Relaxed structures from a DFT study of B on C's site at the Si core of the Frank partial of vacancy type in SiC (P63mc)

They can include metastable forms and reference structures, such as a clean host or a free molecule. Learned potentials proposed many of the starting structures, and made any amorphous part.

The defect in the dipole's cell (BC359Si360, charge -1), relaxed in r2SCAN:
720
Lattice="15.9459 -19.0004 0.0069 16.0182 19.0004 0.1043 0 0 12.3107" pbc="T T T"
Si 21.271 -10.866 0.045
Si 19.475 -8.423 0.046
C 14.188 -6.494 0.045
C 21.258 -8.974 0.054
Si 24.799 -7.999 0.072
C 19.479 -6.537 0.063
C 24.8 -6.118 0.074
Si 15.973 -5.932 0.058
Si 21.234 -5.842 0.066
Si 26.514 -5.202 0.078
C 16.013 -4.062 0.086
C 21.242 -3.982 0.081
C 10.7 -3.715 0.06
Si 17.774 -3.437 0.086
Si 12.537 -3.339 0.09
Si 22.97 -3.253 0.074
C 17.836 -1.566 0.105
Si 16.102 -0.933 0.125
C 16.089 0.932 0.143
C 21.148 0.904 0.105
Si 19.458 1.548 0.116
C 8.985 2.874 0.113
C 14.279 3.417 0.141
C 19.475 3.416 0.113
Si 10.727 3.759 0.142
Si 21.254 3.937 0.105
Si 16.021 4.06 0.123
C 10.688 5.62 0.108
Si 7.123 5.763 0.064
C 21.281 5.809 0.096
C 16.006 5.934 0.105
Si 12.456 6.391 0.107
Si 17.772 6.565 0.096
C 7.134 7.673 0.064
C 12.467 8.272 0.091
C 17.769 8.458 0.083
Si 10.66 8.709 0.084
Si 15.994 9.081 0.084
C 10.662 10.596 0.071
C 12.673 -1.512 0.165
Si 10.966 -0.866 0.219
Si 14.363 1.555 0.176
C 11.029 0.923 0.276
Si 9.211 1.03 0.387
Si 6.359 0.227 1.224
C 7.995 -3.328 1.408
Si 4.464 -2.311 1.426
C 4.502 -0.36 1.353
Si 0.814 0.324 1.448
C 16.805 -16.751 1.486
C 18.632 -14.195 1.525
C 13.248 -14.047 1.517
Si 15.043 -13.492 1.523
Si 20.416 -13.508 1.549
C 15.049 -11.573 1.546
C 9.731 -11.134 1.527
Si 13.287 -10.836 1.541
C 7.946 -8.411 1.506
Si 11.512 -8.162 1.541
C 6.166 -5.69 1.481
Si 7.969 -5.238 1.465
C 2.639 -2.907 1.457
C 6.355 2.291 1.48
Si 2.68 2.881 1.478
C 20.409 -11.576 1.573
Si 18.614 -10.989 1.562
C 18.6 -9.09 1.578
C 13.265 -8.941 1.555
C 23.93 -8.717 1.603
Si 16.829 -8.456 1.574
Si 22.129 -8.266 1.593
C 16.837 -6.568 1.594
C 22.137 -6.383 1.604
C 11.513 -6.276 1.555
Si 18.601 -5.932 1.602
Si 13.331 -5.838 1.585
Si 23.888 -5.607 1.605
C 18.625 -4.063 1.622
C 13.384 -3.987 1.624
C 23.889 -3.735 1.608
Si 15.166 -3.419 1.63
Si 20.372 -3.398 1.621
Si 9.811 -3.015 1.602
C 29.129 -2.918 1.597
Si 25.527 -2.749 1.605
C 20.434 -1.543 1.638
Si 18.682 -0.934 1.649
Si 23.598 -0.534 1.613
C 30.933 -0.303 1.577
B 25.393 0.097 1.576
Si 27.309 0.494 1.59
C 27.405 2.495 1.604
Si 29.214 3.016 1.604
Si 8.037 3.319 1.627
C 22.106 3.262 1.639
Si 23.892 3.699 1.615
C 8.034 5.233 1.614
C 23.938 5.572 1.617
C 13.367 5.853 1.649
C 18.638 5.924 1.637
Si 25.755 5.956 1.622
Si 9.778 6.117 1.639
Si 15.124 6.543 1.642
Si 20.422 6.477 1.63
C 9.8 8.004 1.624
Si 7.986 8.4 1.604
C 15.121 8.431 1.626
C 20.422 8.366 1.618
Si 23.997 8.691 1.618
Si 13.329 8.96 1.626
Si 18.661 9.064 1.619
C 13.318 10.862 1.611
C 18.647 10.965 1.607
Si 11.511 11.337 1.607
Si 22.205 11.395 1.605
Si 16.865 11.631 1.607
C 11.497 13.262 1.601
C 16.85 13.553 1.594
Si 13.229 14.112 1.597
Si 18.646 14.167 1.585
Si 14.994 16.761 1.58
C 15.252 -1.554 1.667
Si 13.529 -0.913 1.7
C 13.545 0.93 1.728
C 18.635 0.927 1.668
Si 22.035 1.387 1.666
Si 16.916 1.563 1.681
C 11.669 3.33 1.692
C 16.877 3.441 1.664
Si 13.4 4 1.677
Si 18.631 4.049 1.653
C 9.939 -1.179 1.788
Si 11.811 1.514 1.789
C 8.755 -0.069 2.039
C 7.281 -0.566 2.61
Si 7.18 -2.519 2.902
Si 3.579 0.305 2.928
C 14.074 -16.693 3.036
Si 15.896 -16.097 3.033
Si 8.847 -7.87 3.044
C 8.829 -5.966 3.022
Si 5.316 -4.96 3.013
C 5.349 -3.012 2.974
C 1.741 -0.325 2.974
C 3.601 2.24 3.007
Si 5.413 2.913 3.029
C 15.93 -14.172 3.058
Si 17.725 -13.552 3.067
Si 12.388 -13.318 3.06
C 17.726 -11.633 3.094
C 12.387 -11.4 3.077
Si 15.947 -10.971 3.089
Si 21.271 -10.866 3.118
Si 10.638 -10.594 3.067
C 15.936 -9.076 3.106
C 21.258 -8.974 3.123
C 10.6 -8.697 3.073
Si 14.176 -8.373 3.099
Si 19.475 -8.424 3.121
Si 24.799 -7.998 3.138
C 14.188 -6.494 3.121
C 19.479 -6.538 3.137
C 24.8 -6.118 3.137
Si 15.973 -5.932 3.136
Si 21.234 -5.842 3.144
Si 10.655 -5.582 3.093
Si 26.513 -5.199 3.135
C 10.7 -3.715 3.137
Si 22.971 -3.255 3.147
C 26.484 -3.232 3.134
Si 28.197 -2.292 3.143
C 28.16 -0.268 3.15
Si 30.013 0.355 3.133
C 24.724 3.008 3.139
Si 26.564 3.275 3.144
C 5.393 4.881 3.08
Si 7.123 5.763 3.14
C 7.133 7.673 3.139
C 10.662 10.597 3.144
C 21.308 10.826 3.145
C 15.978 10.984 3.149
Si 14.18 11.567 3.147
Si 19.544 11.573 3.143
C 14.156 13.505 3.137
C 19.533 13.496 3.126
Si 15.939 14.19 3.131
C 15.921 16.117 3.119
Si 17.742 16.749 3.1
C 16.013 -4.062 3.165
C 21.242 -3.983 3.155
Si 17.775 -3.437 3.166
Si 12.537 -3.339 3.168
C 17.837 -1.566 3.192
C 12.673 -1.512 3.243
C 23.035 -1.397 3.195
Si 16.103 -0.933 3.208
Si 21.244 -0.917 3.221
C 16.09 0.932 3.228
C 21.171 0.904 3.236
Si 19.474 1.545 3.215
C 8.985 2.874 3.191
C 14.279 3.416 3.22
C 19.479 3.414 3.19
Si 10.727 3.759 3.22
Si 21.259 3.93 3.18
Si 16.021 4.059 3.204
C 26.61 5.211 3.159
C 10.688 5.62 3.185
C 21.283 5.805 3.162
C 16.006 5.934 3.183
Si 23.085 6.28 3.154
Si 12.456 6.391 3.185
Si 17.772 6.564 3.175
C 23.082 8.167 3.154
C 12.466 8.272 3.168
C 17.769 8.458 3.161
Si 10.66 8.71 3.161
Si 21.328 8.929 3.154
Si 15.994 9.081 3.162
Si 10.966 -0.866 3.297
Si 24.511 1.158 3.288
Si 14.364 1.555 3.257
C 11.029 0.923 3.354
Si 9.211 1.03 3.465
Si 6.358 0.227 4.302
C 4.502 -0.36 4.431
Si 7.969 -5.238 4.543
C 7.995 -3.328 4.485
C 2.639 -2.907 4.535
Si 4.464 -2.312 4.503
Si 0.817 0.323 4.529
C 16.806 -16.752 4.565
C 18.632 -14.195 4.602
C 13.249 -14.045 4.595
Si 15.044 -13.492 4.601
Si 20.416 -13.509 4.626
C 15.05 -11.573 4.623
C 20.41 -11.576 4.649
C 9.737 -11.122 4.604
Si 18.614 -10.99 4.639
Si 13.29 -10.832 4.618
C 13.266 -8.939 4.632
C 7.946 -8.409 4.583
Si 11.512 -8.161 4.617
C 11.513 -6.276 4.632
C 6.165 -5.689 4.558
C 6.355 2.291 4.558
Si 2.68 2.881 4.556
C 18.601 -9.091 4.654
C 23.929 -8.72 4.676
Si 16.829 -8.457 4.651
Si 22.12 -8.286 4.67
C 16.837 -6.569 4.672
C 22.116 -6.42 4.68
Si 18.602 -5.935 4.68
Si 13.331 -5.838 4.662
Si 23.86 -5.677 4.681
C 18.627 -4.067 4.7
C 13.383 -3.987 4.702
C 23.829 -3.862 4.679
Si 15.166 -3.419 4.709
Si 20.375 -3.405 4.704
Si 9.811 -3.015 4.68
Si 25.473 -2.923 4.687
C 29.131 -2.926 4.677
C 15.251 -1.555 4.747
C 20.421 -1.556 4.748
Si 24.178 -1.065 4.7
Si 18.681 -0.937 4.741
C 30.941 -0.306 4.663
Si 27.242 0.51 4.687
Si 22.2 1.454 4.728
C 27.397 2.503 4.685
Si 29.21 3.017 4.683
Si 8.037 3.319 4.705
C 22.11 3.318 4.716
C 16.882 3.44 4.743
Si 23.898 3.747 4.693
Si 18.638 4.046 4.731
C 8.033 5.233 4.691
C 23.947 5.607 4.69
C 13.368 5.852 4.727
C 18.641 5.923 4.715
Si 25.765 5.973 4.699
Si 9.779 6.116 4.716
Si 15.124 6.543 4.72
Si 20.425 6.475 4.704
C 9.801 8.003 4.701
Si 7.987 8.398 4.68
C 15.122 8.431 4.704
C 20.423 8.366 4.694
Si 23.999 8.695 4.693
Si 13.329 8.959 4.704
Si 18.662 9.063 4.696
C 13.318 10.861 4.688
C 18.647 10.965 4.684
Si 11.51 11.334 4.679
Si 22.205 11.396 4.682
Si 16.865 11.63 4.685
C 11.494 13.26 4.668
C 16.849 13.552 4.672
Si 13.228 14.107 4.674
Si 18.646 14.167 4.662
Si 14.995 16.758 4.66
Si 13.528 -0.914 4.779
C 25.35 0.41 4.754
C 13.545 0.93 4.808
C 18.644 0.924 4.756
Si 16.924 1.562 4.765
C 11.669 3.33 4.77
Si 13.401 3.999 4.756
C 9.938 -1.179 4.865
Si 11.811 1.514 4.867
C 8.754 -0.069 5.116
C 7.28 -0.566 5.688
Si 7.18 -2.519 5.98
Si 3.58 0.305 6.006
C 14.069 -16.695 6.113
Si 15.893 -16.099 6.11
C 15.929 -14.172 6.135
Si 17.725 -13.553 6.145
Si 12.396 -13.306 6.138
Si 10.642 -10.587 6.145
Si 8.846 -7.869 6.122
C 8.829 -5.965 6.099
Si 5.316 -4.96 6.09
C 5.349 -3.012 6.052
C 1.743 -0.327 6.053
C 3.601 2.239 6.085
Si 5.413 2.913 6.106
C 17.726 -11.633 6.172
C 12.394 -11.391 6.155
Si 15.948 -10.971 6.167
Si 21.271 -10.872 6.197
C 15.937 -9.076 6.184
C 21.256 -8.985 6.204
C 10.601 -8.692 6.151
Si 14.176 -8.372 6.177
Si 19.474 -8.428 6.2
Si 24.801 -8.014 6.219
C 14.188 -6.494 6.199
C 19.476 -6.543 6.217
C 24.8 -6.143 6.217
Si 15.973 -5.932 6.213
Si 21.231 -5.857 6.222
Si 10.655 -5.582 6.171
Si 26.519 -5.227 6.221
C 16.013 -4.063 6.242
C 21.24 -3.998 6.236
C 10.699 -3.715 6.215
Si 17.775 -3.438 6.244
Si 12.536 -3.34 6.245
Si 22.977 -3.303 6.228
C 26.489 -3.299 6.219
Si 28.178 -2.316 6.215
C 23.124 -1.421 6.236
C 28.129 -0.276 6.212
Si 29.999 0.351 6.204
Si 24.5 1.239 6.23
C 24.734 3.083 6.228
Si 26.564 3.309 6.226
C 5.393 4.881 6.157
C 26.622 5.237 6.237
Si 7.124 5.762 6.218
C 21.285 5.818 6.244
Si 23.085 6.296 6.232
C 7.134 7.672 6.217
C 23.083 8.177 6.232
C 12.469 8.269 6.246
C 17.771 8.457 6.238
Si 10.663 8.705 6.238
Si 21.328 8.931 6.231
Si 15.995 9.08 6.24
C 10.666 10.59 6.221
C 21.307 10.827 6.222
C 15.978 10.983 6.226
Si 14.179 11.563 6.225
Si 19.544 11.573 6.22
C 14.154 13.501 6.215
C 19.533 13.496 6.204
Si 15.938 14.188 6.209
C 15.92 16.115 6.197
Si 17.742 16.748 6.179
C 17.832 -1.568 6.274
C 12.67 -1.513 6.32
Si 16.101 -0.935 6.288
Si 21.324 -0.909 6.262
C 16.094 0.93 6.307
C 21.253 0.908 6.282
Si 19.526 1.536 6.281
Si 14.366 1.554 6.336
C 8.984 2.874 6.268
C 14.281 3.416 6.297
C 19.491 3.41 6.266
Si 10.727 3.759 6.297
Si 21.265 3.945 6.256
Si 16.025 4.058 6.281
C 10.688 5.62 6.262
C 16.008 5.933 6.261
Si 12.457 6.389 6.263
Si 17.774 6.564 6.252
Si 10.964 -0.866 6.374
C 11.026 0.923 6.431
Si 9.21 1.03 6.542
Si 6.359 0.227 7.38
C 4.504 -0.36 7.509
C 16.803 -16.753 7.642
C 6.165 -5.689 7.636
Si 7.969 -5.238 7.621
C 7.995 -3.328 7.563
C 2.639 -2.908 7.612
Si 4.464 -2.312 7.581
Si 0.813 0.322 7.605
C 6.355 2.291 7.636
Si 2.678 2.88 7.634
C 18.631 -14.196 7.681
C 13.251 -14.042 7.673
Si 15.044 -13.491 7.679
Si 20.416 -13.51 7.704
C 15.051 -11.572 7.702
C 20.41 -11.579 7.729
C 9.739 -11.114 7.682
Si 18.614 -10.992 7.717
Si 13.292 -10.83 7.697
C 18.6 -9.093 7.733
C 13.266 -8.937 7.711
Si 16.829 -8.457 7.729
C 7.946 -8.407 7.662
Si 22.121 -8.292 7.749
Si 11.512 -8.16 7.697
C 16.837 -6.569 7.75
C 11.512 -6.276 7.711
Si 13.331 -5.838 7.74
C 30.931 -0.308 7.735
C 25.347 0.435 7.717
Si 27.233 0.517 7.739
C 16.849 13.552 7.749
Si 18.646 14.166 7.74
Si 14.989 16.755 7.736
C 23.929 -8.727 7.758
C 22.116 -6.428 7.759
Si 18.603 -5.935 7.758
Si 23.864 -5.692 7.761
C 18.63 -4.065 7.777
C 13.382 -3.988 7.78
C 23.836 -3.879 7.765
Si 15.164 -3.42 7.785
Si 20.38 -3.402 7.776
Si 9.811 -3.016 7.758
Si 25.482 -2.942 7.762
C 29.124 -2.931 7.753
C 15.244 -1.556 7.822
C 20.458 -1.548 7.793
Si 24.209 -1.068 7.756
Si 18.704 -0.938 7.804
C 18.672 0.924 7.823
Si 22.221 1.464 7.836
Si 16.94 1.561 7.835
C 27.396 2.513 7.76
Si 29.209 3.02 7.76
Si 8.037 3.319 7.782
C 11.669 3.331 7.847
C 22.112 3.329 7.797
C 16.887 3.439 7.819
Si 23.898 3.775 7.766
Si 13.401 3.999 7.832
Si 18.643 4.043 7.805
C 8.034 5.233 7.769
C 23.946 5.627 7.771
C 13.368 5.852 7.805
C 18.643 5.922 7.792
Si 25.767 5.984 7.776
Si 9.779 6.116 7.794
Si 15.125 6.542 7.797
Si 20.426 6.481 7.783
C 9.802 8.002 7.78
Si 7.988 8.395 7.759
C 15.123 8.429 7.782
C 20.424 8.369 7.773
Si 23.999 8.697 7.773
Si 13.331 8.956 7.781
Si 18.662 9.064 7.774
C 13.321 10.856 7.767
C 18.647 10.966 7.762
Si 11.512 11.325 7.762
Si 22.205 11.396 7.76
Si 16.864 11.63 7.762
C 11.496 13.242 7.755
Si 13.225 14.101 7.753
C 9.938 -1.18 7.943
Si 13.524 -0.914 7.855
C 13.541 0.929 7.883
Si 11.809 1.514 7.944
C 8.754 -0.069 8.194
C 7.28 -0.566 8.766
C 5.349 -3.012 9.13
Si 7.18 -2.519 9.058
C 1.743 -0.327 9.128
Si 3.58 0.304 9.082
C 14.067 -16.696 9.189
Si 15.892 -16.099 9.187
C 15.929 -14.173 9.214
Si 17.724 -13.553 9.224
Si 12.394 -13.309 9.215
C 12.392 -11.393 9.232
Si 15.948 -10.971 9.246
Si 10.641 -10.588 9.225
C 10.601 -8.693 9.231
Si 8.846 -7.869 9.201
C 8.829 -5.966 9.178
Si 10.655 -5.582 9.249
Si 5.316 -4.96 9.168
Si 24.506 1.24 9.173
C 3.601 2.239 9.163
Si 5.413 2.913 9.184
C 5.393 4.881 9.236
C 17.726 -11.634 9.251
Si 21.271 -10.872 9.277
C 15.936 -9.076 9.263
C 21.256 -8.985 9.284
Si 14.176 -8.373 9.257
Si 19.474 -8.428 9.278
Si 24.801 -8.014 9.302
C 14.188 -6.494 9.278
C 19.476 -6.543 9.295
C 24.8 -6.143 9.305
Si 15.973 -5.932 9.291
Si 21.231 -5.857 9.298
Si 26.519 -5.228 9.303
C 16.013 -4.063 9.319
C 21.24 -3.997 9.311
C 10.699 -3.715 9.293
Si 17.774 -3.438 9.318
Si 12.536 -3.34 9.323
Si 22.977 -3.303 9.302
C 26.488 -3.301 9.303
Si 28.175 -2.316 9.29
C 17.83 -1.568 9.332
C 23.124 -1.42 9.294
Si 21.324 -0.911 9.326
C 28.118 -0.275 9.275
Si 29.995 0.351 9.276
C 8.984 2.874 9.346
C 24.724 3.077 9.298
Si 26.561 3.305 9.302
C 19.489 3.412 9.346
Si 21.261 3.95 9.333
C 26.618 5.233 9.313
C 10.688 5.62 9.341
Si 7.124 5.762 9.297
C 21.284 5.821 9.324
C 16.007 5.934 9.337
Si 23.085 6.295 9.314
Si 12.457 6.389 9.34
Si 17.774 6.564 9.328
C 7.134 7.671 9.297
C 23.083 8.177 9.313
C 12.469 8.269 9.324
C 17.771 8.458 9.316
Si 10.663 8.705 9.318
Si 21.328 8.931 9.311
Si 15.995 9.08 9.317
C 10.666 10.59 9.304
C 21.307 10.827 9.301
C 15.978 10.983 9.304
Si 14.179 11.563 9.303
Si 19.544 11.573 9.299
C 14.154 13.501 9.293
C 19.533 13.496 9.282
Si 15.938 14.187 9.287
C 15.92 16.114 9.272
Si 17.742 16.748 9.255
C 12.67 -1.512 9.398
Si 16.099 -0.934 9.355
C 16.091 0.93 9.372
C 21.253 0.91 9.373
Si 19.522 1.539 9.363
Si 14.364 1.554 9.406
C 14.281 3.416 9.373
Si 10.727 3.759 9.375
Si 16.024 4.059 9.355
Si 10.965 -0.866 9.452
C 11.027 0.923 9.509
Si 9.21 1.03 9.62
Si 6.358 0.227 10.457
C 7.995 -3.328 10.641
C 4.503 -0.36 10.586
C 16.805 -16.752 10.718
C 7.946 -8.41 10.741
C 6.165 -5.69 10.714
Si 7.969 -5.238 10.699
C 2.639 -2.908 10.69
Si 4.464 -2.312 10.659
Si 0.816 0.323 10.678
C 25.311 0.419 10.702
C 6.355 2.291 10.713
Si 2.679 2.881 10.711
C 18.631 -14.196 10.758
C 13.247 -14.047 10.75
Si 15.042 -13.493 10.757
Si 20.416 -13.509 10.783
C 15.049 -11.574 10.78
C 20.41 -11.576 10.808
C 9.736 -11.124 10.76
Si 18.614 -10.99 10.796
Si 13.289 -10.834 10.776
C 18.601 -9.091 10.812
C 13.266 -8.94 10.79
C 23.929 -8.721 10.84
Si 16.829 -8.457 10.807
Si 22.12 -8.286 10.827
Si 11.511 -8.161 10.776
C 16.837 -6.569 10.828
C 22.116 -6.42 10.839
C 11.513 -6.276 10.789
Si 18.602 -5.935 10.835
Si 13.331 -5.838 10.818
Si 23.859 -5.677 10.841
Si 20.373 -3.405 10.848
Si 9.811 -3.015 10.836
Si 25.475 -2.929 10.839
C 29.13 -2.926 10.827
C 20.417 -1.555 10.837
Si 24.177 -1.078 10.819
C 30.939 -0.306 10.805
Si 27.225 0.511 10.8
C 27.39 2.5 10.834
Si 29.206 3.015 10.836
Si 23.892 3.743 10.846
C 8.034 5.233 10.848
Si 7.987 8.398 10.839
C 13.318 10.861 10.845
C 18.647 10.965 10.84
Si 11.51 11.334 10.845
Si 22.205 11.396 10.838
Si 16.865 11.63 10.84
C 11.494 13.259 10.843
C 16.849 13.552 10.827
Si 13.228 14.107 10.831
Si 18.646 14.166 10.818
Si 14.994 16.758 10.811
C 18.626 -4.067 10.854
C 13.383 -3.987 10.857
C 23.828 -3.862 10.851
Si 15.166 -3.419 10.862
C 15.251 -1.554 10.898
Si 13.528 -0.913 10.932
Si 18.677 -0.936 10.866
C 18.637 0.925 10.885
Si 22.153 1.468 10.95
Si 16.919 1.563 10.904
Si 8.037 3.319 10.86
C 11.669 3.331 10.924
C 22.1 3.325 10.878
C 16.881 3.441 10.895
Si 13.401 3.999 10.909
Si 18.636 4.048 10.881
C 23.944 5.603 10.853
C 13.368 5.852 10.882
C 18.64 5.924 10.869
Si 25.762 5.971 10.855
Si 9.779 6.116 10.872
Si 15.124 6.543 10.874
Si 20.424 6.477 10.863
C 9.801 8.003 10.858
C 15.122 8.43 10.859
C 20.423 8.367 10.853
Si 23.998 8.694 10.853
Si 13.329 8.958 10.859
Si 18.662 9.064 10.852
C 9.938 -1.179 11.021
C 13.544 0.93 10.959
Si 11.81 1.514 11.021
C 8.755 -0.069 11.272
C 7.28 -0.566 11.843
Si 7.18 -2.519 12.135
Si 5.316 -4.96 12.246
C 5.349 -3.012 12.207
C 1.741 -0.326 12.206
Si 3.579 0.305 12.161
Si 24.469 1.165 12.173
C 3.601 2.24 12.24
C 14.072 -16.694 12.264
Si 15.895 -16.097 12.264
C 15.929 -14.172 12.291
Si 17.725 -13.552 12.301
Si 12.386 -13.32 12.293
C 17.725 -11.633 12.328
C 12.386 -11.402 12.31
Si 15.947 -10.971 12.323
Si 10.637 -10.594 12.302
C 15.936 -9.076 12.34
C 10.6 -8.697 12.309
Si 14.176 -8.373 12.334
Si 8.847 -7.87 12.279
C 8.829 -5.966 12.255
Si 10.655 -5.582 12.327
C 23.031 -1.391 12.341
C 28.153 -0.268 12.335
Si 30.011 0.355 12.343
Si 5.413 2.913 12.262
C 5.393 4.881 12.313
Si 17.742 16.749 12.333
C 26.485 -3.235 12.388
Si 28.195 -2.293 12.361
Si 21.237 -0.918 12.366
C 24.716 3.003 12.387
Si 26.559 3.272 12.384
C 26.607 5.207 12.391
Si 23.084 6.279 12.394
C 23.082 8.166 12.391
Si 21.328 8.928 12.389
C 21.308 10.826 12.379
C 15.978 10.984 12.382
Si 14.179 11.566 12.381
Si 19.544 11.573 12.376
C 14.156 13.505 12.371
C 19.533 13.496 12.359
Si 15.939 14.19 12.364
C 15.921 16.117 12.351
